Relaxed crystal structures

CsZnPO4 (Pnma), relaxed in r2SCAN:
{"group": "Pnma", "cell": {"a": 8.809, "b": 5.524, "c": 9.721}, "sites": [["Cs", "4c", 0.0053, 0.25, 0.2082], ["Zn", "4c", 0.3235, 0.25, 0.9167], ["P", "4c", 0.2133, 0.25, 0.5769], ["O", "4c", 0.0402, 0.25, 0.5791], ["O", "4c", 0.2784, 0.25, 0.7227], ["O", "8d", 0.2261, 0.5245, 1.0004]]}

LiZnNbO4 (P4122), relaxed in r2SCAN:
{"group": "P4_122", "cell": {"a": 6.075, "c": 8.355}, "sites": [["Zn", "4c", 0.259, 0.259, 0.375], ["Li", "4a", 0, 0.2153, 0], ["Nb", "4b", 0.5, 0.2128, 0], ["O", "8d", 0.9837, 0.7369, 0.2471], ["O", "8d", 0.5184, 0.2658, 0.2341]]}

Zn2TiO4 (Imma), relaxed in r2SCAN:
{"group": "Imma", "cell": {"a": 5.883, "b": 5.96, "c": 8.614}, "sites": [["Zn", "4e", 0, 0.25, 0.1389], ["Ti", "4b", 0, 0, 0.5], ["Zn", "4d", 0.25, 0.25, 0.75], ["O", "8h", 0, 0.9869, 0.2745], ["O", "8i", 0.2754, 0.25, 0.003]]}

MgZnTiO4 (Imma), relaxed in r2SCAN:
{"group": "Imma", "cell": {"a": 5.907, "b": 5.962, "c": 8.449}, "sites": [["Mg", "4c", 0.25, 0.25, 0.25], ["Zn", "4e", 0, 0.25, 0.6375], ["Ti", "4a", 0, 0, 0], ["O", "8h", 0, 0.015, 0.2277], ["O", "8i", 0.2248, 0.25, 0.0025]]}

Zn4TiSnO8 (Pmc21), relaxed in r2SCAN:
{"group": "Pmc2_1", "cell": {"a": 5.947, "b": 8.632, "c": 6.109}, "sites": [["Ti", "2a", 0, 0.4976, 0.02], ["Sn", "2b", 0.5, 0.0002, -0.0016], ["Zn", "2a", 0, 0.1451, 0.2495], ["Zn", "2b", 0.5, 0.636, 0.7491], ["Zn", "4c", 0.2486, 0.7435, 0.2479], ["O", "2a", 0, 0.276, 0.9836], ["O", "2a", 0, 0.277, 0.5104], ["O", "2b", 0.5, 0.7635, 0.4816], ["O", "2b", 0.5, 0.7636, 0.0159], ["O", "4c", 0.2627, -0.0013, 0.2483], ["O", "4c", 0.7776, 0.5039, 0.7479]]}

Zn4TiSnO8 (Pmc21), relaxed in PBE0:
{"group": "Pmc2_1", "cell": {"a": 5.966, "b": 8.64, "c": 6.105}, "sites": [["Ti", "2a", 0, 0.4977, 0.0216], ["Sn", "2b", 0.5, 0.0001, -0.0009], ["Zn", "2a", 0, 0.1449, 0.2505], ["Zn", "2b", 0.5, 0.6364, 0.7495], ["Zn", "4c", 0.2488, 0.7435, 0.2489], ["O", "2a", 0, 0.2776, 0.985], ["O", "2a", 0, 0.2786, 0.5113], ["O", "2b", 0.5, 0.7648, 0.4822], ["O", "2b", 0.5, 0.7649, 0.0164], ["O", "4c", 0.2646, -0.0009, 0.2491], ["O", "4c", 0.7794, 0.5039, 0.7482]]}

Zn8Ti3SnO16 (Pm), relaxed in r2SCAN:
{"group": "Pm", "cell": {"a": 8.606, "b": 5.923, "c": 6.039, "beta": 90.21}, "sites": [["Ti", "1a", 0.499, 0, 0.016], ["Ti", "1a", 0.5026, 0, 0.5159], ["Zn", "1a", 0.1419, 0, 0.2507], ["Zn", "1a", 0.8596, 0, 0.7509], ["O", "1a", 0.2754, 0, 0.9852], ["O", "1a", 0.2769, 0, 0.5114], ["O", "1a", 0.7256, 0, 0.4864], ["O", "1a", 0.7255, 0, 0.0127], ["Sn", "1b", 0.0011, 0.5, 0.0002], ["Ti", "1b", 0.0003, 0.5, 0.5002], ["Zn", "1b", 0.6378, 0.5, 0.7509], ["Zn", "1b", 0.3637, 0.5, 0.2507], ["O", "1b", 0.7753, 0.5, 0.4918], ["O", "1b", 0.2262, 0.5, 0.509], ["O", "1b", 0.765, 0.5, 0.0217], ["O", "1b", 0.2368, 0.5, 0.9791], ["Zn", "2c", 0.7481, 0.2486, 0.2545], ["Zn", "2c", 0.2535, 0.2488, 0.7445], ["O", "2c", 0.0012, 0.2683, 0.2592], ["O", "2c", 1.0004, 0.2683, 0.7411], ["O", "2c", 0.5042, 0.7765, 0.7493], ["O", "2c", 0.4976, 0.7766, 0.2505]]}

Zn2TiO4 (I212121), relaxed in r2SCAN:
{"group": "I2_12_12_1", "cell": {"a": 5.883, "b": 5.961, "c": 8.612}, "sites": [["Zn", "4b", 0.25, 0.2482, 0], ["Zn", "4c", 0, 0.25, 0.611], ["Ti", "4a", 0.9938, 0, 0.25], ["O", "8d", 0.0003, 0.4868, 0.0245], ["O", "8d", 0.2247, 0.2503, 0.253]]}

CdZn3Ti2O8 (C2), relaxed in r2SCAN:
{"group": "I2", "cell": {"a": 6.059, "b": 6.09, "c": 8.758, "beta": 92.29}, "sites": [["Cd", "2a", 0, 0.25, 0], ["Zn", "2b", 0, 0.7713, 0.5], ["Zn", "4c", 0.232, 0.2646, 0.3943], ["Ti", "4c", 0.286, 0.0438, 0.7461], ["O", "4c", 0.2352, 1.0059, 0.5298], ["O", "4c", 0.229, 0.518, 0.5323], ["O", "4c", 0.5001, 0.2526, 0.2566], ["O", "4c", 0.958, 0.2648, 0.2586]]}

MgZn3Ti2O8 (C2/m), relaxed in r2SCAN:
{"group": "C2/m", "cell": {"a": 10.366, "b": 5.965, "c": 5.889, "beta": 124.61}, "sites": [["Mg", "2a", 0, 0, 0], ["Zn", "2c", 0, 0, 0.5], ["Zn", "4i", 0.3882, 0, 0.1403], ["Ti", "4f", 0.25, 0.25, 0.5], ["O", "4i", 0.2466, 0, 0.2709], ["O", "4i", 0.2535, 0, 0.7275], ["O", "8j", 0.0235, 0.2363, 0.2728]]}

Zn2TiO4 (Cc), relaxed in r2SCAN:
{"group": "Cc", "cell": {"a": 10.354, "b": 6.002, "c": 12.023, "beta": 126.09}, "sites": [["Zn", "4a", 0, 0.0155, 0], ["Zn", "4a", 0.2471, 0.2509, 0.2504], ["Ti", "4a", 0.2488, 0.7575, 0.2555], ["Ti", "4a", 0.989, -0.0005, 0.2445], ["Zn", "4a", 0.3722, 0.0041, 0.5692], ["Zn", "4a", 0.6229, -0.003, 0.9307], ["O", "4a", 0.2369, 0.9821, 0.3642], ["O", "4a", 0.0117, 0.7655, 0.141], ["O", "4a", 0.0027, 0.2249, 0.1361], ["O", "4a", 0.2409, 0.9852, 0.1366], ["O", "4a", 0.7596, 0.0165, 0.136], ["O", "4a", 0.9839, 0.2341, 0.3592], ["O", "4a", 0.9936, 0.7743, 0.3639], ["O", "4a", 0.756, 0.0136, 0.3643]]}

MgZn3Ti2O8 (Cc), relaxed in r2SCAN:
{"group": "Cc", "cell": {"a": 10.346, "b": 5.973, "c": 11.952, "beta": 125.8}, "sites": [["Mg", "4a", 0, 0.0075, 0], ["Zn", "4a", 0.2486, 0.2507, 0.2501], ["Ti", "4a", 0.2492, 0.7547, 0.2529], ["Ti", "4a", 0.994, 0.0003, 0.2471], ["Zn", "4a", 0.3745, 0.0045, 0.5695], ["Zn", "4a", 0.6233, -0.0043, 0.9304], ["O", "4a", 0.2366, 0.9825, 0.3636], ["O", "4a", 0.0127, 0.7692, 0.1373], ["O", "4a", 0.0036, 0.2231, 0.1342], ["O", "4a", 0.2417, 0.9853, 0.1358], ["O", "4a", 0.762, 0.0173, 0.1364], ["O", "4a", 0.9853, 0.2311, 0.3626], ["O", "4a", 0.995, 0.7769, 0.3656], ["O", "4a", 0.7571, 0.0144, 0.3646]]}

MgZn3Ti2O8 (C2/c), relaxed in r2SCAN:
{"group": "C2/c", "cell": {"a": 10.343, "b": 5.972, "c": 11.951, "beta": 125.8}, "sites": [["Mg", "4e", 0, 0.9924, 0.25], ["Zn", "4c", 0.25, 0.25, 0], ["Ti", "4d", 0.25, 0.25, 0.5], ["Ti", "4a", 0, 0, 0], ["Zn", "8f", 0.3754, 0.0044, 0.3192], ["O", "8f", 0.2371, 0.9824, 0.1133], ["O", "8f", 0.0136, 0.769, 0.8873], ["O", "8f", 0.0042, 0.2232, 0.8842], ["O", "8f", 0.2423, 0.9855, 0.8856]]}

MgZn3Ti2O8 (P2221), relaxed in r2SCAN:
{"group": "P222_1", "cell": {"a": 5.986, "b": 5.976, "c": 8.377}, "sites": [["Mg", "2c", 0, 0.2468, 0.25], ["Ti", "2d", 0.5, 0.2344, 0.25], ["Zn", "2a", 0.2427, 0, 0], ["Ti", "2b", 0.2394, 0.5, 0], ["Zn", "4e", 0.2512, 0.2544, 0.6255], ["O", "4e", 0.9757, 0.7346, 0.503], ["O", "4e", 0.7383, 0.0253, 0.2493], ["O", "4e", 0.5144, 0.2647, 0.4835], ["O", "4e", 0.2607, 0.4806, 0.2335]]}

MgZn3Ti2O8 (C2/m), relaxed in r2SCAN:
{"group": "C2/m", "cell": {"a": 10.332, "b": 17.88, "c": 5.957, "beta": 125.26}, "sites": [["Ti", "4h", 0, 0.1698, 0.5], ["Ti", "8j", 0.2535, 0.0846, 0.4996], ["Zn", "2d", 0, 0.5, 0.5], ["Zn", "4f", 0.25, 0.25, 0.5], ["Mg", "4g", 0, 0.167, 0], ["Mg", "2b", 0, 0.5, 0], ["Zn", "4i", 0.8819, 0, 0.1412], ["Zn", "8j", 0.8777, 0.3342, 0.1351], ["O", "4i", 0.7584, 0, 0.7297], ["O", "8j", 0.735, 0.3398, 0.7255], ["O", "4i", 0.7454, 0, 0.2738], ["O", "8j", 0.7428, 0.3389, 0.2679], ["O", "8j", 0.0159, 0.0903, 0.278], ["O", "8j", 0.0019, 0.2414, 0.2639], ["O", "8j", 0.0209, 0.4206, 0.2688]]}
